Relaxed surfaces of Pr2PtZn (P21/m)

Miller indices refer to the conventional cell with roughly a = 6.1 Å, b = 4.6 Å, c = 7.9 Å, beta = 112.1°. A slab's termination, or an adsorbate's site, needn't be the most stable one. Unless it was free, the lattice is the bulk crystal's, which may come from another functional.

A (10-1) slab (8 Pr, 4 Pt and 4 Zn atoms), relaxed in RPBE:
16
Lattice="4.6587 0 0 0 8.0485 0 0 0 24.4468" pbc="T T F"
Pr 3.494 2.879 7.885
Pr 3.494 7.07 7.904
Zn 1.165 4.985 8.377
Pt 1.165 0.926 8.776
Pt 3.494 4.947 10.033
Zn 3.494 0.911 10.349
Pr 1.165 3.012 10.872
Pr 1.165 6.829 10.996
Pr 3.494 4.631 13.451
Pr 3.494 0.399 13.575
Zn 1.165 2.501 14.098
Pt 1.165 6.513 14.414
Pt 3.494 2.485 15.67
Zn 3.494 6.475 16.07
Pr 1.165 4.39 16.543
Pr 1.165 0.532 16.562

A (10-1) slab with CO added as an adsorbate (1 C, 1 O, 16 Pr, 8 Pt and 8 Zn atoms), relaxed in RPBE with the first 16 atoms held:
34
Lattice="4.6587 8.0485 0 -4.6587 8.0485 0 0 0 24.4468" pbc="T T F"
Pr -1.165 2.879 6.635
Pr -1.165 10.928 6.635
Pr -1.165 7.07 6.654
Pr 3.494 7.07 6.654
Zn 1.165 4.985 7.127
Zn 1.165 13.034 7.127
Pt -3.494 8.975 7.526
Pt 1.165 8.975 7.526
Pt -1.165 4.947 8.783
Pt -1.165 12.996 8.783
Zn -1.165 8.959 9.099
Zn 3.494 8.959 9.099
Pr 1.165 3.012 9.622
Pr 1.165 11.061 9.622
Pr -3.494 6.829 9.746
Pr 1.165 6.829 9.746
Pr -1.147 12.848 12.141
Pr -1.212 4.662 12.261
Pr -1.163 8.408 12.272
Pr 3.522 8.505 12.397
Zn 1.164 2.558 12.823
Zn 1.126 10.543 12.877
Pt 1.161 6.558 13.187
Pt -3.46 6.559 13.309
Pt -1.233 10.641 14.22
Pt -1.183 2.552 14.446
Zn -1.172 6.486 14.839
Zn 3.571 6.539 14.849
Pr 1.172 4.451 15.29
Pr 1.16 8.598 15.445
Pr -3.268 8.741 15.507
Pr 1.122 12.354 15.45
C -1.115 10.077 16.216
O -0.024 10.386 16.855

A (10-1) slab with CO added as an adsorbate (1 C, 1 O, 16 Pr, 8 Pt and 8 Zn atoms), relaxed in RPBE with the first 16 atoms held:
34
Lattice="4.6587 8.0485 0 -4.6587 8.0485 0 0 0 24.4468" pbc="T T F"
Pr -1.165 2.879 6.635
Pr -1.165 10.928 6.635
Pr -1.165 7.07 6.654
Pr 3.494 7.07 6.654
Zn 1.165 4.985 7.127
Zn 1.165 13.034 7.127
Pt -3.494 8.975 7.526
Pt 1.165 8.975 7.526
Pt -1.165 4.947 8.783
Pt -1.165 12.996 8.783
Zn -1.165 8.959 9.099
Zn 3.494 8.959 9.099
Pr 1.165 3.012 9.622
Pr 1.165 11.061 9.622
Pr -3.494 6.829 9.746
Pr 1.165 6.829 9.746
Pr -1.174 4.696 12.087
Pr -1.166 8.707 12.244
Pr -1.136 12.85 12.234
Pr 3.466 8.606 12.443
Zn 1.163 2.625 12.934
Pt 1.18 6.614 13.002
Pt -3.476 6.667 13.058
Zn 1.17 10.694 13.099
Zn -1.101 6.603 14.336
Pt -1.14 2.795 14.414
Pt -1.171 10.876 14.434
Zn 3.44 6.669 14.811
Pr 1.111 4.611 15.29
Pr 1.279 12.799 15.441
Pr -3.23 8.631 15.457
Pr 0.665 8.556 15.616
C -1.218 7.203 16.381
O -2.375 6.673 16.805

A (10-1) slab with CO added as an adsorbate (1 C, 1 O, 16 Pr, 8 Pt and 8 Zn atoms), relaxed in RPBE with the first 16 atoms held:
34
Lattice="4.6587 8.0485 0 -4.6587 8.0485 0 0 0 24.4468" pbc="T T F"
Pr -1.165 2.879 6.635
Pr -1.165 10.928 6.635
Pr -1.165 7.07 6.654
Pr 3.494 7.07 6.654
Zn 1.165 4.985 7.127
Zn 1.165 13.034 7.127
Pt -3.494 8.975 7.526
Pt 1.165 8.975 7.526
Pt -1.165 4.947 8.783
Pt -1.165 12.996 8.783
Zn -1.165 8.959 9.099
Zn 3.494 8.959 9.099
Pr 1.165 3.012 9.622
Pr 1.165 11.061 9.622
Pr -3.494 6.829 9.746
Pr 1.165 6.829 9.746
Pr -1.158 4.804 12.113
Pr -1.199 12.682 12.22
Pr 3.475 8.442 12.293
Pr -1.104 8.509 12.396
Zn 1.179 10.61 12.833
Zn 1.152 2.47 12.877
Pt -3.479 6.57 13.147
Pt 1.184 6.566 13.257
Pt -1.242 2.695 14.237
Pt -1.111 10.582 14.441
Zn 3.495 6.471 14.745
Zn -1.066 6.547 14.837
Pr 1.163 12.535 15.254
Pr 1.122 4.263 15.429
Pr -3.533 8.573 15.454
Pr 1.425 8.679 15.465
C -0.559 2.462 16.212
O 3.558 9.531 16.852

A (10-1) slab (16 Pr, 8 Pt and 8 Zn atoms), relaxed in RPBE with the first 16 atoms held:
32
Lattice="4.6587 8.0485 0 -4.6587 8.0485 0 0 0 24.4468" pbc="T T F"
Pr -1.165 2.879 6.635
Pr -1.165 10.928 6.635
Pr -1.165 7.07 6.654
Pr 3.494 7.07 6.654
Zn 1.165 4.985 7.127
Zn 1.165 13.034 7.127
Pt -3.494 8.975 7.526
Pt 1.165 8.975 7.526
Pt -1.165 4.947 8.783
Pt -1.165 12.996 8.783
Zn -1.165 8.959 9.099
Zn 3.494 8.959 9.099
Pr 1.165 3.012 9.622
Pr 1.165 11.061 9.622
Pr -3.494 6.829 9.746
Pr 1.165 6.829 9.746
Pr -1.166 4.648 12.206
Pr -1.164 12.698 12.207
Pr -1.163 8.454 12.327
Pr 3.495 8.453 12.329
Zn 1.165 10.555 12.85
Zn 1.166 2.507 12.85
Pt -3.493 6.522 13.183
Pt 1.165 6.522 13.182
Pt -1.164 2.503 14.416
Pt -1.164 10.552 14.415
Zn -1.163 6.491 14.827
Zn 3.495 6.492 14.83
Pr 1.166 4.395 15.296
Pr -3.491 8.599 15.321
Pr 1.165 8.6 15.322
Pr 1.166 12.442 15.296
